Relaxed structures: P-3m1 Sc2C(0001) on Fm-3m TiN(100)

9 cells of Sc2C(0001) on 10 of TiN(100), with [1-100] along [011]; the film is strained by +4.0% and +0.1% in the plane and +0.0% along its normal. The learned potential PET-MAD placed the film on the substrate, for up to three pairs of terminations. DFT then relaxed up to 6 Å on each side of the interface, with the rest of the substrate held and the rest of the film rigid, and the same atoms of each slab alone.

The interface (27 C, 60 N, 54 Sc and 60 Ti atoms), relaxed in r2SCAN+rVV10:
201
Lattice="-5.9858 0 0 -2.9929 -14.9645 0 0 0 40.32" pbc="T T F"
N -5.984 -11.972 7.13
N -2.991 -11.972 7.13
N -5.984 -8.979 7.13
N -2.991 -8.979 7.13
N -5.984 -5.986 7.13
N -2.991 -5.986 7.13
N -5.984 -2.993 7.13
N -2.991 -2.993 7.13
N -5.984 0 7.13
N -2.991 0 7.13
Ti -7.482 -13.471 7.312
Ti -4.489 -13.471 7.312
Ti -7.482 -10.478 7.312
Ti -4.489 -10.478 7.312
Ti -4.489 -7.485 7.312
Ti -1.496 -7.485 7.312
Ti -4.489 -4.492 7.312
Ti -1.496 -4.492 7.312
Ti -4.489 -1.499 7.312
Ti -1.496 -1.499 7.312
N -7.482 -13.47 9.293
N -4.49 -13.47 9.293
Ti -5.988 -11.974 9.313
Ti -2.995 -11.974 9.313
N -7.482 -10.477 9.293
N -4.49 -10.477 9.293
Ti -5.988 -8.981 9.313
Ti -2.995 -8.981 9.313
N -4.49 -7.484 9.293
N -1.497 -7.484 9.293
Ti -5.988 -5.988 9.313
Ti -2.995 -5.988 9.313
N -4.49 -4.491 9.293
N -1.497 -4.491 9.293
Ti -5.988 -2.995 9.313
Ti -2.995 -2.995 9.313
N -4.49 -1.498 9.293
N -1.497 -1.498 9.293
Ti -2.995 -0.002 9.313
Ti -0.002 -0.002 9.313
Ti -7.485 -13.468 11.393
Ti -4.492 -13.468 11.393
N -5.986 -11.973 11.423
N -2.993 -11.973 11.423
Ti -7.485 -10.475 11.393
Ti -4.492 -10.475 11.393
N -5.986 -8.98 11.423
N -2.993 -8.98 11.423
Ti -4.492 -7.482 11.393
Ti -1.499 -7.482 11.393
N -5.986 -5.987 11.423
N -2.993 -5.987 11.423
Ti -4.492 -4.49 11.393
Ti -1.499 -4.49 11.393
N -5.986 -2.994 11.423
N -2.993 -2.994 11.423
Ti -4.492 -1.497 11.393
Ti -1.499 -1.497 11.393
N -2.993 -0.001 11.423
N 0 -0.001 11.423
N -7.484 -13.468 13.508
N -4.493 -13.468 13.497
Ti -5.991 -11.972 13.538
Ti -2.994 -11.973 13.537
N -7.484 -10.476 13.506
N -4.492 -10.476 13.497
Ti -5.989 -8.977 13.536
Ti -2.994 -8.982 13.535
N -4.492 -7.483 13.498
N -1.498 -7.483 13.502
Ti -5.988 -5.982 13.534
Ti -2.995 -5.99 13.534
N -4.491 -4.489 13.502
N -1.498 -4.489 13.498
Ti -5.987 -2.989 13.535
Ti -2.996 -2.996 13.536
N -4.491 -1.496 13.506
N -1.499 -1.496 13.497
Ti -2.998 -0.002 13.538
Ti 0 0.001 13.537
N -5.986 -14.962 15.624
Ti -7.491 -13.468 15.629
Ti -4.484 -13.468 15.611
N -5.986 -11.973 15.624
N -2.999 -11.972 15.622
Ti -7.49 -10.482 15.628
Ti -4.485 -10.473 15.611
N -5.986 -8.983 15.62
N -2.997 -8.977 15.618
Ti -4.488 -7.477 15.615
Ti -1.5 -7.491 15.623
N -5.987 -5.989 15.617
N -2.994 -5.982 15.617
Ti -4.492 -4.481 15.622
Ti -1.494 -4.495 15.616
N -5.99 -2.994 15.618
N -2.993 -2.989 15.62
Ti -4.497 -1.489 15.628
Ti -1.492 -1.498 15.611
N -0.006 0 15.621
Ti -5.975 -11.972 17.592
Ti -3.014 -11.97 17.601
Ti -5.977 -8.977 17.585
Ti -3.005 -8.979 17.592
Ti -5.983 -5.983 17.583
Ti -2.99 -5.987 17.583
Ti -5.997 -2.991 17.591
Ti -2.983 -2.994 17.585
Ti -2.982 0 17.592
Ti -0.021 0.001 17.601
N -4.499 -13.467 17.831
N -4.497 -10.456 17.834
N -4.491 -7.449 17.847
N -1.498 -4.522 17.847
N -1.504 -1.515 17.834
N -7.477 -10.493 17.946
N -7.479 -7.515 17.887
N -4.485 -4.456 17.886
N -4.484 -1.477 17.945
N -7.479 -13.468 17.977
Sc -4.473 -13.468 20.08
Sc -7.533 -11.781 20.105
Sc -4.48 -10.213 20.079
Sc -7.525 -8.405 20.092
Sc -4.504 -6.92 20.081
Sc -1.511 -5.053 20.081
Sc -4.532 -3.569 20.091
Sc -1.487 -1.759 20.079
Sc -4.54 -0.192 20.104
C -5.54 -11.818 21.226
C -5.536 -8.509 21.232
C -2.544 -3.464 21.23
C -2.548 -0.155 21.226
C -8.494 -13.468 21.331
C -2.513 -10.13 21.313
C -2.528 -6.789 21.265
C -5.521 -5.183 21.265
C -5.507 -1.842 21.313
Sc -6.509 -13.469 22.496
Sc -3.501 -11.81 22.512
Sc -6.511 -10.142 22.493
Sc -3.509 -8.49 22.502
Sc -6.51 -6.812 22.493
Sc -3.517 -5.161 22.493
Sc -6.501 -3.483 22.501
Sc -3.518 -1.831 22.493
Sc -0.508 -0.163 22.511
Sc -8.434 -13.46 25.489
Sc -5.441 -11.797 25.489
Sc -2.448 -10.134 25.489
Sc -5.441 -8.471 25.489
Sc -2.448 -6.809 25.489
Sc -5.441 -5.146 25.489
Sc -2.448 -3.483 25.489
Sc -5.441 -1.82 25.489
Sc -2.448 -0.158 25.489
C -6.434 -13.462 26.709
C -3.441 -11.799 26.709
C -6.434 -10.136 26.709
C -3.441 -8.474 26.709
C -6.434 -6.811 26.709
C -3.441 -5.148 26.709
C -6.434 -3.486 26.709
C -3.441 -1.823 26.709
C -0.448 -0.16 26.709
Sc -4.437 -13.462 27.93
Sc -7.43 -11.799 27.93
Sc -4.437 -10.137 27.93
Sc -7.43 -8.474 27.93
Sc -4.437 -6.811 27.93
Sc -1.444 -5.148 27.93
Sc -4.437 -3.486 27.93
Sc -1.444 -1.823 27.93
Sc -4.437 -0.16 27.93
Sc -8.459 -13.469 30.927
Sc -5.466 -11.806 30.927
Sc -2.473 -10.144 30.927
Sc -5.466 -8.481 30.927
Sc -2.473 -6.818 30.927
Sc -5.466 -5.155 30.927
Sc -2.473 -3.493 30.927
Sc -5.466 -1.83 30.927
Sc -2.473 -0.167 30.927
C -6.458 -13.472 32.185
C -3.465 -11.809 32.185
C -6.458 -10.146 32.185
C -3.465 -8.483 32.185
C -6.458 -6.821 32.185
C -3.465 -5.158 32.185
C -6.458 -3.495 32.185
C -3.465 -1.833 32.185
C -0.472 -0.17 32.185
Sc -4.464 -13.473 33.315
Sc -7.457 -11.81 33.315
Sc -4.464 -10.147 33.315
Sc -7.457 -8.484 33.315
Sc -4.464 -6.822 33.315
Sc -1.472 -5.159 33.315
Sc -4.464 -3.496 33.315
Sc -1.472 -1.833 33.315
Sc -4.464 -0.171 33.315

The strained slab of P-3m1 Sc2C(0001) alone (27 C and 54 Sc atoms), relaxed in r2SCAN+rVV10:
81
Lattice="-5.9858 0 0 -2.9929 -14.9645 0 0 0 26.88" pbc="T T F"
Sc -4.424 -13.676 6.847
Sc -7.417 -12.013 6.848
Sc -4.424 -10.35 6.848
Sc -7.417 -8.688 6.848
Sc -4.424 -7.025 6.848
Sc -1.431 -5.362 6.848
Sc -4.424 -3.699 6.847
Sc -1.431 -2.037 6.848
Sc -4.424 -0.374 6.848
C -8.424 -13.677 7.9
C -5.431 -12.014 7.9
C -2.438 -10.351 7.9
C -5.431 -8.688 7.9
C -2.438 -7.026 7.9
C -5.431 -5.363 7.9
C -2.438 -3.7 7.9
C -5.431 -2.038 7.9
C -2.438 -0.375 7.9
Sc -6.413 -13.679 9.236
Sc -3.421 -12.017 9.236
Sc -6.413 -10.354 9.236
Sc -3.421 -8.691 9.236
Sc -6.413 -7.028 9.236
Sc -3.42 -5.366 9.236
Sc -6.413 -3.703 9.236
Sc -3.42 -2.04 9.236
Sc -0.427 -0.378 9.236
Sc -8.317 -13.718 12.194
Sc -5.324 -12.055 12.194
Sc -2.331 -10.392 12.194
Sc -5.324 -8.729 12.194
Sc -2.331 -7.067 12.194
Sc -5.324 -5.404 12.194
Sc -2.331 -3.741 12.194
Sc -5.324 -2.079 12.194
Sc -2.331 -0.416 12.194
C -6.317 -13.72 13.413
C -3.324 -12.057 13.413
C -6.317 -10.394 13.413
C -3.324 -8.732 13.413
C -6.317 -7.069 13.413
C -3.324 -5.406 13.413
C -6.317 -3.744 13.413
C -3.324 -2.081 13.413
C -0.331 -0.418 13.413
Sc -4.32 -13.72 14.634
Sc -7.313 -12.057 14.634
Sc -4.32 -10.395 14.634
Sc -7.312 -8.732 14.634
Sc -4.32 -7.069 14.634
Sc -1.327 -5.406 14.634
Sc -4.32 -3.744 14.634
Sc -1.327 -2.081 14.634
Sc -4.32 -0.418 14.634
Sc -8.342 -13.727 17.631
Sc -5.349 -12.064 17.631
Sc -2.356 -10.402 17.631
Sc -5.349 -8.739 17.631
Sc -2.356 -7.076 17.631
Sc -5.349 -5.413 17.631
Sc -2.356 -3.751 17.631
Sc -5.349 -2.088 17.631
Sc -2.356 -0.425 17.631
C -6.341 -13.73 18.89
C -3.348 -12.067 18.89
C -6.341 -10.404 18.89
C -3.348 -8.741 18.89
C -6.341 -7.079 18.89
C -3.348 -5.416 18.89
C -6.341 -3.753 18.89
C -3.348 -2.091 18.89
C -0.355 -0.428 18.89
Sc -4.347 -13.731 20.02
Sc -7.34 -12.068 20.02
Sc -4.347 -10.405 20.02
Sc -7.34 -8.742 20.02
Sc -4.347 -7.08 20.02
Sc -1.354 -5.417 20.02
Sc -4.347 -3.754 20.02
Sc -1.354 -2.091 20.02
Sc -4.347 -0.429 20.02
